Relaxed point defects in Ca5Ni2Sb (I4/mcm)

Each is one defect in a periodic cell, named by the atoms that it adds and removes. Nearby atoms may have rearranged, and its site needn't be the most stable one. Unless it was free, the lattice is the bulk crystal's, which may come from another functional.

One interstitial H atom (Ca20HNi8Sb4, net moment 0.8 μB), relaxed in r2SCAN with the lattice free:
33
Lattice="0 0 -14.6625 -7.6596 0 14.6625 0 7.6597 14.6625" pbc="T T T"
Ni -0.758 2.987 -7.315
Ca -2.424 1.321 -5.376
Ca -5.141 1.321 -1.937
Ca -1.304 2.441 -1.934
Ni -2.976 0.769 -0.009
Ni -0.758 4.598 0.002
Ca -3.782 3.792 0.098
Ca -1.246 2.499 1.993
Ca -5.033 1.212 2.068
Sb -3.782 3.792 3.674
Ca -2.532 1.212 5.281
Ca -6.319 2.499 5.356
Ca -1.246 5.085 5.356
Ca -3.782 3.792 7.251
Ni -6.807 4.598 7.347
Ni -4.589 0.769 7.358
Ni -2.976 6.816 7.358
Ca -6.261 2.441 9.283
Ca -1.304 5.144 9.283
Ca -5.141 6.263 9.286
Sb -3.782 3.792 11.006
Ca -6.261 5.144 12.728
Ca -2.424 6.263 12.725
Ni -6.807 2.987 14.664
Ni -4.589 6.816 14.653
Ca -7.612 7.622 14.76
Ca -6.319 5.085 16.655
Ca -2.532 6.372 16.73
Sb -7.612 7.622 18.337
H -3.782 7.622 18.337
Ca -5.033 6.372 19.944
Ca -7.612 7.622 21.914
Sb -7.612 7.622 25.668

One interstitial C atom (CCa40Ni16Sb8), relaxed in r2SCAN with the lattice free:
65
Lattice="7.6015 7.6016 0.0001 7.6451 -7.6451 0 -22.87 0.0654 -14.9575" pbc="T T T"
Ca -8.974 2.472 -13.096
Ca -12.732 -6.279 -12.964
Ca -17.725 -1.286 -12.964
Ca -10.099 -1.342 -12.975
Ca -12.788 1.347 -12.975
Ca -16.605 2.485 -13.012
Ca -13.94 5.151 -12.907
Ca -13.936 -2.49 -12.521
Sb -7.631 0.043 -11.278
Sb -11.403 3.815 -11.278
Sb -11.376 -3.802 -11.185
Sb -15.248 0.07 -11.185
Ca -6.23 -5.123 -9.478
Ca -8.923 -2.43 -9.478
Ca -5.128 -1.327 -9.481
Ca -10.054 1.392 -9.485
Ca -2.443 1.358 -9.472
Ca -6.269 2.465 -9.45
Ca -8.981 5.177 -9.45
Ca -12.722 -1.277 -9.389
Ni -4.561 -6.798 -7.468
Ca -3.775 -3.809 -7.463
Ni -6.786 -2.985 -7.495
Ni -10.599 -0.76 -7.468
Ni -2.976 -0.782 -7.496
Ca -7.61 0.025 -7.463
Ca 0.013 0.003 -7.501
Ni -4.582 0.825 -7.496
Ni -8.409 3.037 -7.484
Ni -0.785 3.016 -7.48
Ca -3.797 3.814 -7.501
Ni -6.807 4.638 -7.469
Ca -5.099 -1.298 -5.575
Ca 1.393 -5.145 -5.486
Ca -1.3 -2.452 -5.486
Ca 2.496 -1.349 -5.483
Ca 5.18 1.336 -5.493
Ca -2.431 1.37 -5.479
Ca 1.355 2.443 -5.514
Ca -1.357 5.155 -5.514
Sb 7.622 0.005 -3.779
Sb 3.849 3.778 -3.779
Sb 3.866 -3.852 -3.686
Sb -0.008 0.021 -3.686
Ca 8.934 -2.556 -2.444
Ca 1.328 -2.516 -2.057
Ca 5.145 -1.352 -2.001
Ca 2.493 1.301 -2.001
Ca 10.082 1.282 -1.989
Ca 6.265 2.42 -1.952
Ca 5.126 6.237 -1.989
Ca 6.295 -5.195 -1.868
Ni 8.695 -4.422 -0.003
Ca 11.344 -3.805 -0.003
Ni 7.068 -2.795 -0.003
C 8.955 -2.535 -0.003
Ni 10.268 -1.221 -0.003
Ni 2.99 -0.854 -0.003
Ca 7.684 -0.145 -0.003
Ni 11.974 0.484 -0.003
Ni 4.595 0.75 -0.003
Ni 8.433 2.983 -0.003
Ca 11.313 3.809 -0.003
Ni 6.828 4.588 -0.003
Ca 7.653 7.469 -0.003

One interstitial F atom (Ca40FNi16Sb8, net moment 0.3 μB), relaxed in r2SCAN with the lattice free:
65
Lattice="7.6683 7.6683 0 7.6668 -7.6668 -0.0007 -23.0022 -0.0028 -14.6607" pbc="T T T"
Ni -14.581 -4.583 -14.609
Ca -11.571 -3.797 -14.556
Ni -16.191 -2.972 -14.609
Ni -20.023 -0.751 -14.632
Ni -12.358 -0.75 -14.59
Ca -15.405 0.034 -14.557
Ca -7.699 0.076 -14.556
Ni -18.413 0.86 -14.632
Ni -10.745 0.863 -14.59
Ni -14.578 3.082 -14.607
Ca -11.529 3.91 -14.557
Ni -16.192 4.696 -14.606
Ca -14.067 -2.46 -12.615
Ca -10.225 -1.271 -12.625
Ca -12.88 1.385 -12.626
Ca -16.68 2.594 -12.639
Ca -9.036 2.572 -12.615
Ca -14.09 5.185 -12.639
Ca -12.797 -6.367 -12.529
Ca -17.978 -1.185 -12.528
Sb -11.553 -3.792 -10.941
Sb -15.4 0.055 -10.941
Sb -7.703 0.058 -10.941
F -3.885 0.058 -10.938
Sb -11.55 3.905 -10.941
Ca -5.127 -1.184 -9.352
Ca -2.643 1.3 -9.352
Ca -6.4 -5.095 -9.263
Ca -9.033 -2.462 -9.263
Ca -12.88 -1.273 -9.253
Ca -10.223 1.385 -9.253
Ca -6.422 2.595 -9.233
Ca -9.012 5.185 -9.236
Ni -0.857 -4.583 -7.266
Ca -3.904 -3.757 -7.323
Ni -6.912 -2.974 -7.264
Ni 0.756 -2.97 -7.266
Ca -7.698 0.033 -7.321
Ca -0.071 0.077 -7.323
Ni 2.977 0.864 -7.29
Ni -0.853 3.085 -7.264
Ca -3.86 3.871 -7.321
Ni -3.076 6.917 -7.29
Ni -3.078 -0.75 -7.246
Ni -4.688 0.861 -7.246
Ca 1.289 -5.116 -5.31
Ca -1.387 -2.44 -5.307
Ca -5.237 -1.298 -5.311
Ca 2.437 -1.291 -5.339
Ca -2.529 1.41 -5.311
Ca 5.132 1.404 -5.339
Ca 1.295 2.546 -5.317
Ca -1.39 5.231 -5.315
Sb 3.784 -3.775 -3.605
Sb -0.047 0.056 -3.605
Sb 7.616 0.057 -3.605
Sb 3.786 3.888 -3.605
Ca 6.274 -5.118 -1.898
Ca 1.287 -2.439 -1.907
Ca 8.96 -2.433 -1.898
Ca 5.136 -1.295 -1.909
Ca 2.429 1.412 -1.903
Ca 10.103 1.406 -1.882
Ca 6.281 2.554 -1.907
Ca 5.132 6.378 -1.882

One interstitial N atom (Ca40NNi16Sb8, net moment 1.3 μB), relaxed in r2SCAN with the lattice free:
65
Lattice="7.7461 7.7461 0 7.6254 -7.6255 0 -23.0574 -0.1809 -14.6497" pbc="T T T"
Ca -16.718 2.356 -12.771
Ca -12.914 -6.453 -12.684
Ca -14.212 -2.765 -12.691
Ca -17.901 -1.466 -12.684
Ca -10.137 -1.392 -12.692
Ca -12.84 1.311 -12.692
Ca -14.002 5.071 -12.667
Ca -9.057 2.391 -12.59
Sb -11.579 -3.89 -11.063
Sb -15.338 -0.131 -11.063
Sb -7.68 -0.073 -10.955
Sb -11.521 3.768 -10.955
Ca -6.399 -5.244 -9.294
Ca -9.067 -2.576 -9.294
Ca -12.882 -1.434 -9.307
Ca -5.185 -1.362 -9.294
Ca -10.195 1.253 -9.269
Ca -2.484 1.339 -9.332
Ca -6.322 2.458 -9.289
Ca -8.99 5.126 -9.289
Ni -0.849 -4.652 -7.31
Ca -3.886 -3.867 -7.344
Ni -6.918 -3.096 -7.318
Ni -3.04 -0.822 -7.349
Ca -7.689 -0.063 -7.344
Ca -0.003 -0.003 -7.312
Ni -4.644 0.782 -7.349
Ni 3.041 0.843 -7.308
Ni -0.789 3.034 -7.347
Ca -3.825 3.819 -7.312
Ni -6.858 4.59 -7.338
Ni -2.98 6.864 -7.308
Ca 1.287 -5.184 -5.363
Ca -1.381 -2.516 -5.363
Ca 2.501 -1.302 -5.362
Ca -2.509 1.313 -5.388
Ca 1.363 2.518 -5.367
Ca -1.304 5.186 -5.367
Ca -5.196 -1.374 -5.349
Ca 5.202 1.399 -5.325
Sb 3.79 -3.798 -3.702
Sb 0.005 -0.013 -3.702
Sb 7.72 0.05 -3.594
Sb 3.853 3.917 -3.594
Ca 6.254 -5.174 -2.067
Ca 8.845 -2.584 -1.966
Ca 1.309 -2.494 -1.989
Ca 5.156 -1.285 -1.972
Ca 2.518 1.353 -1.972
Ca 10.217 1.492 -1.964
Ca 5.295 6.414 -1.964
Ca 6.339 2.536 -1.885
Ni 8.292 -4.758 -0.003
Ca 3.832 -3.759 -0.003
Ca 11.303 -3.602 -0.003
Ni 6.67 -3.136 -0.003
N 9.702 -1.726 -0.003
Ni 3.02 -0.783 -0.003
Ni 10.936 -0.492 -0.003
Ca 7.827 -0.126 -0.003
Ca 0.044 0.029 -0.003
Ni 4.627 0.824 -0.003
Ni 12.545 1.116 -0.003
Ni 8.546 3.13 -0.003
Ni 6.934 4.743 -0.003

One interstitial B atom (BCa40Ni16Sb8, net moment 0.4 μB), relaxed in r2SCAN with the lattice free:
65
Lattice="7.6527 7.6527 0.0001 7.6075 -7.6075 -0.0001 -22.8903 -0.0677 -14.956" pbc="T T T"
Ni -16.065 -3.065 -14.954
Ni -14.44 2.962 -14.95
Ca -11.449 -3.841 -14.939
Ni -12.236 -0.851 -14.948
Ca -7.637 -0.029 -14.939
Ni -10.627 0.758 -14.948
Ca -12.764 -6.367 -13.062
Ca -13.933 -2.495 -12.991
Ca -17.719 -1.411 -12.955
Ca -10.103 -1.375 -12.976
Ca -12.779 1.301 -12.958
Ca -16.571 2.41 -12.967
Ca -8.983 2.455 -12.991
Ca -13.888 5.093 -12.967
Sb -11.418 -3.824 -11.302
Sb -7.654 -0.06 -11.302
Sb -15.279 -0.059 -11.187
Sb -11.419 3.801 -11.187
Ca -6.344 2.519 -9.991
Ca -6.337 -5.142 -9.524
Ca -8.998 -2.48 -9.451
Ca -12.775 -1.353 -9.493
Ca -5.184 -1.319 -9.486
Ca -10.125 1.297 -9.493
Ca -2.507 1.359 -9.486
Ca -8.972 5.147 -9.398
Ni -4.669 -6.809 -7.485
Ca -3.936 -3.838 -7.485
Ni -6.841 -3.03 -7.485
Ni -10.673 -0.805 -7.485
Ni -3.221 -0.604 -7.485
Ca -7.602 0.074 -7.485
Ca 0.013 0.11 -7.485
Ni -4.908 1.083 -7.485
B -6.268 2.443 -7.485
Ni -8.222 2.794 -7.485
Ni -0.796 3.015 -7.485
Ca -3.9 3.776 -7.485
Ni -6.619 4.396 -7.485
Ca -1.365 -2.461 -5.572
Ca -5.184 -1.319 -5.484
Ca 2.485 -1.307 -5.478
Ca 5.135 1.342 -5.478
Ca -2.507 1.359 -5.484
Ca -1.345 5.173 -5.519
Ca 1.316 2.511 -5.446
Ca 1.263 -5.089 -4.979
Sb -0.019 -0.014 -3.783
Sb 3.841 3.846 -3.783
Sb 3.842 -3.779 -3.668
Sb 7.606 -0.015 -3.668
Ca 6.296 -5.153 -2.004
Ca 8.98 -2.469 -2.004
Ca 1.327 -2.45 -1.979
Ca 5.158 -1.33 -1.995
Ca 2.481 1.346 -2.012
Ca 6.277 2.5 -1.979
Ca 5.193 6.287 -2.015
Ca 10.149 1.331 -1.908
Ni 8.428 -4.6 -0.02
Ca 3.811 -3.796 -0.031
Ni 3.024 -0.806 -0.022
Ca 7.623 0.016 -0.031
Ni 4.633 0.803 -0.022
Ni 6.848 4.632 -0.016

One interstitial O atom (Ca40Ni16OSb8, net moment 0.1 μB), relaxed in r2SCAN with the lattice free:
65
Lattice="7.6794 7.6794 -0.0001 7.666 -7.666 0 -23.0184 -0.0205 -14.6382" pbc="T T T"
Ca -11.43 -3.773 -14.575
Ca -15.25 0.047 -14.575
Ca -7.689 -0.032 -14.575
Ca -11.509 3.788 -14.575
Ca -12.81 -6.331 -12.697
Ca -14.008 -2.531 -12.678
Ca -17.808 -1.333 -12.697
Ca -8.931 2.546 -12.678
Ca -16.617 2.526 -12.647
Ca -13.988 5.155 -12.647
Ca -10.291 -1.171 -12.457
Ca -12.648 1.186 -12.457
Sb -11.49 -3.868 -10.984
Sb -15.345 -0.013 -10.984
O -11.47 0.007 -10.985
Sb -7.595 0.027 -10.984
Sb -11.45 3.882 -10.984
Ca -12.644 -1.167 -9.512
Ca -10.295 1.182 -9.512
Ca -6.343 -5.12 -9.306
Ca -8.93 -2.532 -9.306
Ca -5.131 -1.32 -9.271
Ca -2.463 1.348 -9.271
Ca -6.307 2.525 -9.298
Ca -8.952 5.17 -9.298
Ca -3.773 -3.883 -7.391
Ca -7.694 0.038 -7.391
Ca 0.1 -0.01 -7.391
Ca -3.821 3.911 -7.391
Ni -0.767 -4.622 -7.298
Ni -6.831 -3.02 -7.331
Ni 0.84 -3.015 -7.297
Ni -2.988 -0.794 -7.327
Ni -4.605 0.823 -7.327
Ni 3.069 0.828 -7.266
Ni -0.762 3.049 -7.332
Ni -2.983 6.88 -7.266
Ca 1.388 -5.17 -5.384
Ca -1.315 -2.467 -5.384
Ca -5.156 -1.345 -5.4
Ca -2.438 1.373 -5.4
Ca 1.383 2.514 -5.368
Ca -1.297 5.194 -5.368
Ca 2.532 -1.323 -5.345
Ca 5.219 1.364 -5.345
Sb 3.864 -3.816 -3.667
Sb 0.039 0.009 -3.667
Sb 7.713 0.033 -3.667
Sb 3.888 3.858 -3.667
Ca 6.364 -5.157 -1.96
Ca 9.054 -2.467 -1.96
Ca 10.2 1.376 -1.983
Ca 5.231 6.345 -1.983
Ca 1.384 -2.471 -1.947
Ca 5.232 -1.335 -1.931
Ca 2.52 1.377 -1.931
Ca 6.368 2.513 -1.947
Ni 10.742 -0.779 -0.065
Ni 12.356 0.835 -0.065
Ni 8.515 -4.617 -0.006
Ni 6.904 -3.006 -0.006
Ni 3.067 -0.788 -0.002
Ni 4.685 0.83 -0.002
Ni 8.518 3.059 -0.023
Ni 6.914 4.663 -0.023
